Relaxed structures: Ibam Na3AgO2(011) on C2/c LaNbO4(110)

2 cells of Na3AgO2(011) on 2 of LaNbO4(110), with [11-1] along [1-12]; the film is strained by +4.3% and −4.1% in the plane and +0.0% along its normal. The learned potential PET-MAD placed the film on the substrate, for up to three pairs of terminations. DFT then relaxed up to 6 Å on each side of the interface, with the rest of the substrate held and the rest of the film rigid, and the same atoms of each slab alone.

The interface (20 Ag, 16 La, 60 Na, 16 Nb and 104 O atoms), relaxed in r2SCAN+rVV10:
216
Lattice="2.8004 6.3679 0 -7.5848 6.3679 0 0 0 60.48" pbc="T T F"
O -3.482 6.423 7.48
O 1.711 6.423 7.48
La -5.044 4.524 7.804
La 0.149 4.524 7.804
O 0.99 2.34 8.116
O -1.402 8.708 8.116
O -1.544 2.993 8.407
O -3.937 9.361 8.407
Nb -0.122 0.952 8.744
Nb -2.514 7.32 8.744
O -6.369 5.997 9.059
O -1.177 5.997 9.059
O -3.864 4.521 9.714
O 1.329 4.521 9.714
Nb -2.648 3.083 9.928
Nb -5.04 9.451 9.928
O -1.185 1.132 10.331
O -3.577 7.5 10.331
O -6.108 8.195 10.88
O -0.916 8.195 10.88
O -1.468 3.812 11.157
O -3.86 10.18 11.157
La -5.277 5.913 11.279
La -0.085 5.913 11.279
La -0.277 2.206 12.556
O -4.051 4.269 12.633
O 1.142 4.269 12.633
La -2.67 8.574 12.556
O -6.932 6.265 13.063
O -1.739 6.265 13.063
O -4.335 6.932 13.386
O 0.857 6.932 13.386
Nb -2.874 4.959 13.887
Nb -5.266 11.327 13.887
O -1.697 3.548 14.125
O -4.089 9.916 14.125
O 0.938 2.141 14.682
O -1.454 8.509 14.682
Nb -5.47 7.098 14.92
Nb -0.278 7.098 14.92
O -4.008 5.125 15.422
O 1.184 5.125 15.422
O -6.605 5.792 15.744
O -1.412 5.792 15.744
O -4.293 7.788 16.174
O 0.899 7.788 16.174
La -0.482 3.483 16.251
La -2.874 9.851 16.251
La -3.078 6.162 17.546
La 2.115 6.163 17.546
O 0.734 1.858 17.623
O -1.658 8.226 17.623
O -2.147 3.853 18.053
O -4.54 10.221 18.053
O -4.744 4.52 18.375
O 0.449 4.52 18.375
Nb -5.674 8.916 18.877
Nb -0.482 8.916 18.877
O -4.497 7.505 19.115
O 0.695 7.505 19.115
O -7.055 6.097 19.672
O -1.863 6.097 19.672
Nb -0.686 4.686 19.91
Nb -3.078 11.054 19.91
O 0.776 2.714 20.411
O -1.616 9.082 20.411
O -1.82 3.381 20.733
O -4.212 9.749 20.733
La -0.892 1.073 21.249
O -4.702 5.376 21.164
O 0.491 5.376 21.164
La -3.279 7.449 21.243
La -3.468 3.752 22.524
La -5.877 10.092 22.546
O -4.532 12.16 22.65
O -2.127 5.84 22.667
O -5.06 7.758 22.872
O 0.176 7.81 22.947
O 0.009 2.164 23.449
O -2.383 8.578 23.43
Nb -6.076 6.487 23.828
Nb -0.892 6.543 23.876
O -4.993 5.002 24.104
O 0.202 5.047 24.122
O -2.311 3.652 24.749
O -4.767 9.926 24.812
Nb -1.043 2.299 25.032
Nb -3.361 8.671 25.056
O -7.188 6.71 25.366
O -1.999 6.798 25.379
O -4.53 7.277 25.575
O 0.62 7.333 25.648
La -3.6 5.107 26.101
La 1.522 5.141 26.114
O -0.119 2.981 26.534
O -2.545 9.447 26.53
Na -6.084 7.833 26.882
O -2.973 4.509 28.17
O -5.447 10.944 28.228
Na -1.692 2.588 28.405
Na -1.447 9.016 28.516
Na -4 9.213 28.513
Ag -1.556 5.954 28.647
Ag -6.858 5.993 28.752
Na 0.836 2.967 28.863
O -5.499 7.469 29.193
O -0.226 7.335 29.373
Na -4.294 5.332 29.86
Na 0.874 5.435 29.997
O -2.742 9.571 30.426
O -0.405 3.187 30.583
Ag -1.796 4.571 31.202
Na -6.885 7.618 31.207
Na -1.686 7.625 31.159
Na -4.279 7.906 31.199
Ag -4.135 10.902 31.199
Na 0.912 7.93 31.265
O -3.2 5.949 31.866
O 2.059 5.912 31.911
Na -4.378 3.844 32.457
Na 0.807 3.846 32.496
O -5.684 8.149 33.093
O -0.491 8.149 33.093
Na -6.909 6.2 33.719
Na -1.716 6.2 33.719
Ag -1.821 3.115 33.772
Na -4.319 6.399 33.825
Na 0.874 6.399 33.825
Ag -4.214 9.483 33.772
O -0.351 4.449 34.45
O -2.743 10.817 34.45
Na 0.744 2.398 35.056
Na -1.648 8.765 35.056
O -2.861 6.681 35.644
O 2.332 6.681 35.644
Ag -1.867 1.672 36.336
Na -1.769 4.742 36.292
Ag -4.259 8.04 36.336
Na -4.161 11.11 36.292
Na -4.359 4.97 36.38
Na 0.834 4.97 36.38
O -3.266 3.03 37.028
O -5.658 9.398 37.028
Na -6.871 7.316 37.615
Na -1.678 7.316 37.615
O -5.776 5.263 38.221
O -0.584 5.263 38.221
Na -1.808 3.314 38.847
Na -4.201 9.682 38.847
Ag -4.306 6.597 38.9
Ag 0.887 6.597 38.9
Na 0.781 3.513 38.953
Na -1.611 9.881 38.953
O -0.443 1.564 39.578
O -2.835 7.932 39.578
Na -6.933 5.88 40.184
Na -1.741 5.88 40.184
O -2.953 3.796 40.772
O -5.345 10.164 40.772
Na -1.862 1.856 41.419
Na -4.254 8.224 41.419
Na 0.741 2.084 41.508
Ag -4.351 5.154 41.463
Ag 0.841 5.154 41.463
Na -1.651 8.452 41.508
O -5.75 6.513 42.156
O -0.558 6.513 42.156
Na -1.77 4.43 42.743
Na -4.163 10.798 42.743
O -0.676 2.378 43.349
O -3.068 8.746 43.349
Ag -4.399 3.712 44.028
Ag 0.794 3.712 44.028
Na -4.293 6.796 43.974
Na 0.899 6.796 43.974
Na -6.896 6.996 44.081
Na -1.703 6.996 44.081
O -2.928 5.046 44.706
O -5.32 11.414 44.706
Na -1.833 2.994 45.312
Na -4.225 9.362 45.312
O -5.438 7.278 45.9
O -0.245 7.278 45.9
Na -4.346 5.338 46.547
Na 0.846 5.339 46.547
Ag 0.749 2.269 46.591
Na -1.743 5.567 46.636
Ag -1.644 8.637 46.591
Na -4.136 11.935 46.636
O -0.65 3.627 47.283
O -3.043 9.995 47.283
Na -4.267 7.924 47.861
Na 0.941 7.872 47.893
O -3.187 5.84 48.447
O 2.049 5.855 48.477
Na -4.404 3.884 49.135
Na 0.797 3.921 49.05
Na -1.841 4.088 49.136
Ag -1.699 7.152 49.123
Ag -6.893 7.226 49.2
Na -4.188 10.501 49.224
O -0.256 8.493 49.821
O -5.379 8.582 49.848
Na -4.321 6.474 50.365
Na 0.878 6.32 50.537
O -0.423 4.346 50.907
O -2.638 10.669 51.233
Na -1.716 2.617 51.574
Na 0.807 2.622 51.643
Na -1.623 8.633 51.635
Ag -1.756 5.676 51.691
Na -4.119 9.002 51.739
Ag -4.059 12.118 51.734
O -0.51 0.901 52.034
O -3.13 7.092 52.246
Na -4.393 5.476 53.043

The strained slab of Ibam Na3AgO2(011) alone (20 Ag, 60 Na and 40 O atoms), relaxed in r2SCAN+rVV10:
120
Lattice="2.8004 6.3679 0 -7.5848 6.3679 0 0 0 40.32" pbc="T T F"
Na -4.335 6.184 7.296
O -3.074 4.631 8.181
O -5.324 10.885 8.236
Na -1.771 2.805 8.618
Na 0.975 2.828 8.648
Ag -6.823 5.981 8.594
Ag -1.682 6.072 8.639
Na -4.072 9.193 8.763
Na -1.452 9.232 8.753
O -5.345 7.346 9.154
O -0.305 7.432 9.345
Na 0.89 5.458 9.772
Na -4.328 5.336 10.02
O -0.362 3.161 10.428
O -2.741 9.56 10.555
Na -6.861 7.597 11.122
Ag -1.743 4.542 11.155
Na -1.671 7.597 11.193
Na 0.923 7.886 11.245
Ag -4.175 10.931 11.19
Na -4.242 7.871 11.264
O -3.146 5.902 11.904
O 2.019 5.941 11.868
Na 0.809 3.843 12.422
Na -4.367 3.822 12.491
O -5.68 8.136 13.071
O -0.487 8.136 13.071
Ag -1.817 3.102 13.75
Na -6.905 6.187 13.697
Na -1.712 6.187 13.697
Ag -4.21 9.47 13.75
Na -4.315 6.386 13.803
Na 0.878 6.386 13.803
O -0.347 4.436 14.428
O -2.739 10.804 14.428
Na 0.748 2.384 15.034
Na -1.644 8.752 15.034
O -2.857 6.668 15.622
O 2.336 6.668 15.622
Ag -1.863 1.659 16.314
Na -1.765 4.729 16.27
Ag -4.255 8.027 16.314
Na -4.157 11.097 16.27
Na -4.355 4.957 16.358
Na 0.838 4.957 16.358
O -3.262 3.017 17.006
O -5.654 9.385 17.006
Na -6.867 7.303 17.593
Na -1.674 7.303 17.593
O -5.772 5.25 18.199
O -0.58 5.25 18.199
Na -1.804 3.301 18.825
Na -4.197 9.669 18.825
Na 0.785 3.5 18.931
Ag -4.302 6.584 18.878
Ag 0.891 6.584 18.878
Na -1.607 9.868 18.931
O -0.439 1.551 19.556
O -2.831 7.918 19.556
Na -6.929 5.867 20.162
Na -1.737 5.867 20.162
O -2.949 3.783 20.75
O -5.341 10.151 20.75
Na -1.858 1.843 21.398
Ag -4.348 5.141 21.442
Ag 0.845 5.141 21.442
Na -4.25 8.211 21.398
Na 0.745 2.071 21.486
Na -1.647 8.439 21.486
O -5.746 6.5 22.134
O -0.554 6.5 22.134
Na -1.766 4.417 22.721
Na -4.159 10.785 22.721
O -0.672 2.365 23.327
O -3.064 8.732 23.327
Ag -4.395 3.699 24.006
Ag 0.798 3.699 24.006
Na -4.289 6.783 23.953
Na 0.904 6.783 23.953
Na -6.892 6.982 24.059
Na -1.699 6.982 24.059
O -2.924 5.033 24.684
O -5.316 11.401 24.684
Na -1.829 2.981 25.29
Na -4.221 9.349 25.29
O -5.434 7.265 25.878
O -0.241 7.265 25.878
Na -4.342 5.325 26.526
Na 0.85 5.325 26.526
Ag 0.753 2.256 26.57
Na -1.739 5.554 26.614
Ag -1.64 8.624 26.57
Na -4.132 11.922 26.614
O -0.646 3.614 27.262
O -3.039 9.982 27.262
Na -4.263 7.911 27.839
Na 0.945 7.859 27.871
O -3.183 5.827 28.425
O 2.053 5.842 28.456
Na 0.801 3.908 29.028
Na -4.4 3.871 29.113
Na -1.837 4.075 29.114
Ag -1.695 7.139 29.101
Ag -6.889 7.213 29.178
Na -4.184 10.488 29.202
O -0.252 8.48 29.799
O -5.375 8.569 29.826
Na -4.317 6.461 30.343
Na 0.882 6.307 30.515
O -0.419 4.333 30.885
O -2.634 10.656 31.211
Na -1.712 2.604 31.552
Na 0.811 2.609 31.621
Na -1.619 8.62 31.613
Ag -1.752 5.663 31.669
Na -4.115 8.989 31.718
Ag -4.055 12.105 31.712
O -0.506 0.888 32.012
O -3.126 7.079 32.224
Na -4.389 5.463 33.021

The interface (20 Ag, 16 La, 60 Na, 16 Nb and 104 O atoms), relaxed in r2SCAN+rVV10:
216
Lattice="2.8004 6.3679 0 -7.5848 6.3679 0 0 0 60.48" pbc="T T F"
O -3.482 6.423 7.271
O 1.711 6.423 7.271
La -5.044 4.524 7.595
La 0.149 4.524 7.595
O 0.99 2.34 7.907
O -1.402 8.708 7.907
O -1.544 2.993 8.197
O -3.937 9.361 8.197
Nb -0.122 0.952 8.534
Nb -2.514 7.32 8.534
O -6.369 5.997 8.85
O -1.177 5.997 8.85
O -3.864 4.521 9.504
O 1.329 4.521 9.504
Nb -2.648 3.083 9.718
Nb -5.04 9.451 9.718
O -1.185 1.132 10.122
O -3.577 7.5 10.122
O -6.108 8.195 10.67
O -0.916 8.195 10.67
O -1.468 3.812 10.947
O -3.86 10.18 10.947
La -5.277 5.913 11.069
La -0.085 5.913 11.069
La -0.277 2.206 12.347
La -2.67 8.574 12.347
O -4.051 4.269 12.424
O 1.142 4.269 12.424
O -6.932 6.265 12.854
O -1.739 6.265 12.854
O -4.335 6.932 13.176
O 0.857 6.932 13.176
Nb -2.874 4.959 13.677
Nb -5.266 11.327 13.677
O -1.697 3.548 13.916
O -4.089 9.916 13.916
O 0.938 2.141 14.473
O -1.454 8.509 14.473
Nb -5.47 7.098 14.711
Nb -0.278 7.098 14.711
O -4.008 5.125 15.212
O 1.184 5.125 15.212
O -6.605 5.792 15.534
O -1.412 5.792 15.534
La -0.482 3.483 16.041
O -4.293 7.788 15.964
O 0.899 7.788 15.964
La -2.874 9.851 16.041
La -3.078 6.162 17.336
La 2.115 6.163 17.336
O 0.734 1.858 17.413
O -1.658 8.226 17.413
O -2.147 3.853 17.843
O -4.54 10.221 17.843
O -4.744 4.52 18.166
O 0.449 4.52 18.166
Nb -5.674 8.916 18.667
Nb -0.482 8.916 18.667
O -4.497 7.505 18.905
O 0.695 7.505 18.905
O -7.055 6.097 19.462
O -1.863 6.097 19.462
Nb -0.686 4.686 19.7
Nb -3.078 11.054 19.7
O 0.776 2.714 20.202
O -1.616 9.082 20.202
O -1.82 3.381 20.524
O -4.212 9.749 20.524
La -0.887 1.077 21.035
O -4.702 5.376 20.954
O 0.491 5.376 20.954
La -3.289 7.44 21.039
La -3.484 3.73 22.324
La -5.877 10.117 22.333
O -2.11 5.806 22.43
O -4.494 12.196 22.416
O -4.961 7.814 22.814
O 0.219 7.789 22.768
O 0.06 2.125 23.25
O -2.366 8.508 23.18
Nb -0.889 6.52 23.637
Nb -6.114 6.542 23.663
O -4.986 5.078 23.866
O 0.228 5.062 23.881
O -2.304 3.578 24.529
O -4.745 10.017 24.539
Nb -3.49 8.623 24.738
Nb -1.037 2.219 24.833
O -7.27 6.697 25.171
O -2.026 6.73 25.154
O -4.641 7.318 25.509
O 0.575 7.285 25.537
La -3.608 5.101 25.835
La 1.509 5.032 25.962
O -2.463 9.383 26.066
O -0.119 2.999 26.244
Na -1.159 7.743 26.969
Na -6.418 7.512 27.112
Ag -2.985 11.015 27.834
O -5.141 11.325 28.002
O -3.568 4.867 28.075
Na -2.091 3.097 28.518
Na -4.649 9.252 28.803
O -0.534 7.503 29.14
O -5.795 7.467 29.375
Na 0.6 5.539 29.607
Na -2.086 5.825 29.765
Ag -1.951 8.837 29.833
Ag 0.377 2.463 29.926
Na -4.635 5.608 29.999
Na -4.425 12.17 30
O -0.975 3.898 30.451
O -3.345 10.159 30.608
Na 0.587 8.068 31.142
Na -4.533 8.117 31.278
O -3.442 6.053 31.806
O 1.704 6.064 31.753
Na 0.488 4.145 32.347
Na -4.684 4.083 32.421
Ag 0.368 1.031 32.47
Na -2.09 4.305 32.458
Ag -1.979 7.38 32.456
Na -4.513 10.686 32.527
O -5.728 8.722 33.14
O -0.535 8.722 33.14
Na -4.633 6.671 33.745
Na 0.559 6.671 33.745
O -0.653 4.587 34.333
O -3.045 10.954 34.333
Na 0.439 2.647 34.981
Ag -2.051 5.945 35.025
Na -1.954 9.015 34.981
Ag -4.444 12.313 35.025
Na -2.151 2.875 35.07
Na -4.544 9.243 35.07
O -1.058 0.936 35.717
O -3.45 7.304 35.717
Na -4.663 5.221 36.304
Na 0.53 5.221 36.304
O -3.569 3.168 36.91
O -5.961 9.536 36.91
Na 0.399 1.219 37.536
Na -1.993 7.587 37.536
Ag -2.098 4.503 37.589
Na -4.596 7.786 37.642
Na 0.597 7.786 37.642
Ag -4.491 10.87 37.589
O -5.82 5.837 38.268
O -0.628 5.837 38.268
Na 0.467 3.785 38.873
Na -1.925 10.153 38.873
O -0.746 1.701 39.461
O -3.138 8.069 39.461
Na -7.239 6.129 40.109
Na -2.046 6.129 40.109
Ag -2.144 3.06 40.153
Na -4.636 6.357 40.197
Na 0.556 6.357 40.197
Ag -4.536 9.428 40.153
O -3.543 4.418 40.845
O 1.65 4.418 40.845
Na 0.437 2.336 41.432
Na -1.955 8.703 41.432
O -6.053 6.651 42.038
O -0.861 6.651 42.038
Na -2.086 4.702 42.664
Ag -4.583 7.985 42.717
Ag 0.609 7.985 42.717
Na -4.478 11.069 42.664
Na -4.688 4.901 42.77
Na 0.504 4.901 42.77
O -0.72 2.951 43.395
O -3.112 9.319 43.395
Na 0.374 0.9 44.001
Na -2.018 7.267 44.001
O -3.23 5.183 44.589
O 1.962 5.183 44.589
Na -2.139 3.244 45.237
Na -4.531 9.612 45.237
Na 0.464 3.472 45.325
Ag -4.629 6.542 45.281
Ag 0.564 6.542 45.281
Na -1.928 9.84 45.325
O -6.028 7.9 45.973
O -0.835 7.9 45.973
Na -2.048 5.818 46.56
Na -4.44 12.186 46.56
O -0.953 3.765 47.166
O -3.345 10.133 47.166
Ag -4.682 5.103 47.848
Ag 0.52 5.085 47.821
Na -4.571 8.179 47.795
Na 0.624 8.192 47.78
Na 0.404 2.025 47.89
Na -1.979 8.384 47.91
O -3.205 6.444 48.507
O 1.973 6.422 48.525
Na -2.136 4.388 49.096
Na -4.511 10.704 49.114
O -0.481 8.634 49.727
O -5.743 8.644 49.758
Na 0.446 6.597 50.252
Na -7.129 6.89 50.333
Ag 0.439 3.623 50.447
Na -4.576 6.687 50.37
Ag -1.917 10.024 50.411
Na -2.052 6.983 50.477
O -0.956 4.987 51.022
O -3.374 11.394 51.007
Na -2.204 3.097 51.672
Na -4.489 9.326 51.715
O -3.45 7.259 52.279
Na -4.925 5.483 52.929
Na -2.095 5.51 53.034
Ag -2.041 8.649 52.953
O -3.532 3.782 53.255

The strained slab of Ibam Na3AgO2(011) alone (20 Ag, 60 Na and 40 O atoms), relaxed in r2SCAN+rVV10:
120
Lattice="2.8004 6.3679 0 -7.5848 6.3679 0 0 0 40.32" pbc="T T F"
O -3.172 8.7 7.046
Na -4.589 6.973 7.257
Ag -1.868 10.211 7.347
Na -1.782 7.006 7.363
O -3.248 5.225 8.019
Na -2.225 3.159 8.577
Na -4.496 9.394 8.621
O -5.751 7.5 9.271
O -0.522 7.458 9.289
Ag 0.438 2.493 9.847
Na -4.659 5.489 9.805
Na -2.126 5.805 9.915
Ag -1.988 8.827 9.889
Na 0.426 5.584 9.962
Na -4.35 12.259 10.056
O -0.958 3.836 10.534
O -3.432 10.222 10.573
Na -4.565 8.105 11.197
Na 0.61 8.151 11.183
O -3.497 6.04 11.795
O 1.708 6.063 11.779
Na -4.729 4.093 12.382
Na 0.478 4.089 12.41
Ag 0.359 1.033 12.489
Na -2.136 4.308 12.507
Ag -2.021 7.382 12.455
Na -4.531 10.663 12.526
O -5.751 8.718 13.147
O -0.558 8.718 13.147
Na -4.656 6.666 13.752
Na 0.537 6.666 13.752
O -0.676 4.582 14.341
O -3.068 10.95 14.341
Na 0.416 2.642 14.988
Ag -2.074 5.941 15.032
Na -1.976 9.01 14.988
Ag -4.466 12.309 15.032
Na -2.174 2.871 15.077
Na -4.566 9.239 15.077
O -1.081 0.931 15.724
O -3.473 7.299 15.724
Na -4.686 5.216 16.312
Na 0.507 5.216 16.312
O -3.591 3.164 16.918
O -5.984 9.532 16.918
Na 0.376 1.215 17.543
Na -2.016 7.583 17.543
Ag -2.121 4.498 17.596
Na -4.619 7.782 17.65
Na 0.574 7.782 17.65
Ag -4.513 10.866 17.596
O -5.843 5.832 18.275
O -0.65 5.832 18.275
Na 0.444 3.781 18.88
Na -1.948 10.148 18.88
O -0.768 1.696 19.468
O -3.16 8.064 19.468
Na -7.261 6.125 20.116
Na -2.069 6.125 20.116
Ag -2.167 3.055 20.16
Na -4.659 6.353 20.205
Na 0.534 6.353 20.205
Ag -4.559 9.423 20.16
O -3.566 4.413 20.852
O 1.627 4.413 20.852
Na 0.414 2.331 21.44
Na -1.978 8.699 21.44
O -6.076 6.646 22.045
O -0.883 6.646 22.045
Na -2.108 4.697 22.671
Ag -4.606 7.98 22.724
Ag 0.587 7.98 22.724
Na -4.5 11.065 22.671
Na -4.711 4.896 22.778
Na 0.482 4.896 22.778
O -0.743 2.947 23.403
O -3.135 9.315 23.403
Na 0.351 0.895 24.008
Na -2.041 7.263 24.008
O -3.253 5.179 24.596
O 1.94 5.179 24.596
Na -2.161 3.239 25.244
Na -4.554 9.607 25.244
Na 0.441 3.467 25.333
Ag -4.651 6.537 25.288
Ag 0.541 6.537 25.288
Na -1.951 9.835 25.333
O -6.05 7.896 25.98
O -0.858 7.896 25.98
Na -2.07 5.813 26.567
Na -4.463 12.181 26.567
O -0.976 3.761 27.173
O -3.368 10.129 27.173
Ag 0.497 5.08 27.828
Na -4.593 8.174 27.802
Na 0.601 8.187 27.788
Na 0.381 2.021 27.897
Ag -4.705 5.099 27.855
Na -2.002 8.38 27.917
O -3.228 6.44 28.514
O 1.95 6.418 28.532
Na -2.159 4.383 29.103
Na -4.533 10.7 29.122
O -0.504 8.629 29.734
O -5.766 8.64 29.766
Na 0.423 6.592 30.259
Na -7.152 6.885 30.34
Na -4.598 6.683 30.377
Ag -1.94 10.02 30.418
Ag 0.416 3.619 30.454
Na -2.075 6.978 30.484
O -0.979 4.983 31.029
O -3.397 11.389 31.014
Na -2.227 3.092 31.679
Na -4.512 9.322 31.722
O -3.473 7.255 32.286
Na -4.948 5.478 32.937
Na -2.118 5.505 33.042
Ag -2.063 8.644 32.96
O -3.555 3.778 33.262
